Relaxed surfaces of RbB2PO6 (I-42d)

Miller indices refer to the conventional cell with roughly a = 12.2 Å, c = 12.2 Å. A slab's termination, or an adsorbate's site, needn't be the most stable one. Unless it was free, the lattice is the bulk crystal's, which may come from another functional.

A (001) slab (32 B, 96 O, 16 P and 16 Rb atoms), relaxed in r2SCAN:
160
Lattice="12.1664 0 0 0 12.1664 0 0 0 27.7361" pbc="T T F"
O 1.547 4.652 7.898
O 10.62 7.514 7.898
O 7.364 1.234 8.278
O 4.803 10.933 8.278
Rb 10.641 4.7 8.616
Rb 1.526 7.467 8.616
Rb 4.617 1.485 9.026
O 7.626 5.788 9.04
O 4.54 6.378 9.04
Rb 7.549 10.681 9.026
O 9.678 1.985 9.083
O 2.489 10.181 9.083
B 10.72 1.056 9.203
O 11.937 1.63 9.185
O 1.973 2.508 9.249
O 7.915 3.523 9.247
P 1.92 4.06 9.197
P 10.246 8.107 9.197
O 4.252 8.643 9.247
O 10.194 9.659 9.249
O 0.229 10.536 9.185
B 1.446 11.11 9.203
P 8.104 1.994 9.301
P 4.062 10.173 9.301
O 1.787 0.228 9.373
B 4.594 5.08 9.379
B 7.572 7.086 9.379
O 10.379 11.939 9.373
O 5.7 4.33 9.584
O 3.407 4.371 9.633
O 6.466 7.836 9.584
O 8.76 7.795 9.633
B 1.085 1.438 9.71
B 7.109 4.635 9.719
B 5.058 7.531 9.719
B 11.081 10.728 9.71
O 0.941 4.547 10.293
O 11.225 7.619 10.293
O 7.877 1.458 10.734
O 4.289 10.709 10.734
O 0.962 1.466 11.242
O 7.337 4.854 11.21
O 4.829 7.313 11.21
O 11.204 10.7 11.242
O 5.658 1.496 11.801
B 1.017 4.669 11.794
B 11.149 7.498 11.794
O 6.508 10.67 11.801
B 7.064 1.471 12.014
B 5.103 10.696 12.014
O 3.313 1.434 12.094
O 1.706 5.852 12.12
O 10.46 6.314 12.12
O 8.854 10.732 12.094
O 9.563 4.092 12.198
O 2.604 8.074 12.198
Rb 10.483 1.47 12.336
P 1.918 2.01 12.328
O 2.021 3.537 12.255
O 10.145 8.629 12.255
P 10.249 10.156 12.328
Rb 1.684 10.696 12.336
P 8.044 4.2 12.412
O 11.927 4.362 12.368
O 0.239 7.804 12.368
P 4.122 7.966 12.412
Rb 4.705 4.345 12.61
B 10.728 5.049 12.64
B 1.438 7.118 12.64
Rb 7.462 7.821 12.61
B 4.666 0.95 12.667
O 7.493 2.803 12.725
O 4.673 9.363 12.725
B 7.501 11.216 12.667
O 7.563 0.444 12.861
O 4.603 11.722 12.861
O 7.686 5.148 13.556
O 4.481 7.019 13.556
O 1.292 1.615 13.668
O 10.874 10.552 13.668
O 4.791 1.615 14.068
O 7.375 10.552 14.068
O 10.564 5.148 14.18
O 1.602 7.019 14.18
O 10.686 0.444 14.876
O 1.48 11.722 14.876
O 10.756 2.803 15.011
O 1.41 9.363 15.011
B 1.418 0.95 15.069
Rb 1.379 4.345 15.126
B 7.521 5.049 15.096
B 4.645 7.118 15.096
Rb 10.788 7.821 15.126
B 10.749 11.216 15.069
P 10.205 4.2 15.325
P 1.961 7.966 15.325
Rb 7.767 1.47 15.4
P 4.165 2.01 15.408
O 6.322 4.362 15.368
O 5.844 7.804 15.368
P 8.001 10.156 15.408
Rb 4.4 10.696 15.4
O 4.062 3.537 15.481
O 8.687 4.092 15.538
O 3.48 8.074 15.538
O 8.104 8.629 15.481
O 2.771 1.434 15.642
O 4.377 5.852 15.616
O 7.79 6.314 15.616
O 9.396 10.732 15.642
B 11.186 1.471 15.722
B 0.981 10.696 15.722
O 0.425 1.496 15.935
B 5.066 4.669 15.942
B 7.1 7.498 15.942
O 11.742 10.67 15.935
O 5.121 1.466 16.494
O 10.912 4.854 16.526
O 1.254 7.313 16.526
O 7.046 10.7 16.494
O 10.373 1.458 17.002
O 1.794 10.709 17.002
O 5.142 4.547 17.443
O 7.025 7.619 17.443
B 4.998 1.438 18.026
B 11.141 4.635 18.017
B 1.026 7.531 18.017
B 7.169 10.728 18.026
O 2.676 4.371 18.103
O 9.49 7.795 18.103
O 0.383 4.33 18.153
O 11.783 7.836 18.153
O 4.296 0.228 18.363
P 10.145 1.994 18.435
B 1.489 5.08 18.357
B 10.677 7.086 18.357
P 2.021 10.173 18.435
O 7.87 11.939 18.363
B 7.529 1.056 18.533
O 4.111 2.508 18.487
O 10.335 3.523 18.489
P 4.163 4.06 18.539
P 8.003 8.107 18.539
O 1.832 8.643 18.489
O 8.056 9.659 18.487
B 4.637 11.11 18.533
O 6.312 1.63 18.551
O 5.854 10.536 18.551
Rb 1.466 1.485 18.71
O 8.572 1.985 18.653
O 10.624 5.788 18.696
O 1.543 6.378 18.696
O 3.595 10.181 18.653
Rb 10.7 10.681 18.71
Rb 7.609 4.7 19.121
Rb 4.558 7.467 19.121
O 10.886 1.234 19.459
O 1.281 10.933 19.459
O 4.536 4.652 19.838
O 7.63 7.514 19.838
